Relaxed point defects in La2IrO6 (P21/c)

Each is one defect in a periodic cell, named by the atoms that it adds and removes. Nearby atoms may have rearranged, and its site needn't be the most stable one. Unless it was free, the lattice is the bulk crystal's, which may come from another functional.

One O vacancy (Ir8La16O47, net moment 2 μB), relaxed in r2SCAN:
71
Lattice="-10.9526 0 -0.0085 -4.8537 -6.2954 7.654 -4.8537 6.2954 7.654" pbc="T T T"
O -0.978 0.835 1.279
O -5.892 0.291 1.84
La -2.907 -0.586 1.869
La -8.139 -0.509 2.007
O -3.22 1.502 3.284
O -8.744 1.378 3.413
O -9.569 -2.215 3.503
O -4.11 -2.174 3.454
Ir -13.386 -3.105 3.838
Ir -7.911 -3.148 3.87
Ir -7.937 3.162 3.852
O -11.751 2.24 4.213
O -6.249 2.16 4.193
O -12.605 -1.398 4.299
O -7.113 -1.428 4.343
O -13.997 2.863 5.631
O -8.415 -3.46 5.685
O -13.943 -3.359 5.667
La -5.182 -2.398 5.666
La -13.05 0.628 5.719
La -7.615 0.619 5.706
O -8.412 2.933 5.679
La -5.351 3.707 5.726
La -10.664 -2.548 5.799
O -9.848 -0.277 5.839
O -4.352 -0.223 5.822
La -10.701 3.776 5.755
O -11.176 -4.559 7.198
O -11.135 1.726 7.18
O -5.671 1.724 7.199
O -12.012 -0.909 7.304
O -6.525 -0.91 7.282
O -6.584 5.193 7.263
O -12.012 5.41 7.311
Ir -10.345 -6.253 7.622
Ir -10.356 0.022 7.666
Ir -4.88 0.029 7.67
Ir -15.809 6.127 7.742
O -8.684 -5.329 7.937
O -14.176 0.955 8.041
O -8.696 0.954 8.027
O -14.147 -5.338 8.12
O -15.046 -1.687 8.112
O -9.573 -1.684 8.149
O -9.568 4.614 8.098
O -14.969 4.581 8.236
O -16.345 0.296 9.493
O -10.862 0.319 9.496
La -10.014 2.576 9.539
La -15.293 -3.651 9.626
La -10.044 -3.698 9.582
La -13.101 -0.574 9.623
La -7.646 -0.549 9.624
La -15.473 2.523 9.609
O -12.336 -2.9 9.66
O -6.68 -2.751 9.717
O -12.228 3.45 9.705
O -6.745 3.476 9.693
O -13.546 1.448 11.019
O -8.087 1.49 11.029
O -8.968 -2.163 11.116
O -14.462 -2.097 11.175
Ir -7.306 -3.106 11.49
O -11.957 -1.369 11.914
O -16.608 2.233 11.899
O -11.095 2.236 11.914
O -17.545 -1.392 12.06
La -12.441 0.458 13.305
O -14.727 -0.237 13.448
La -17.969 0.669 13.472
O -9.569 0.218 13.619
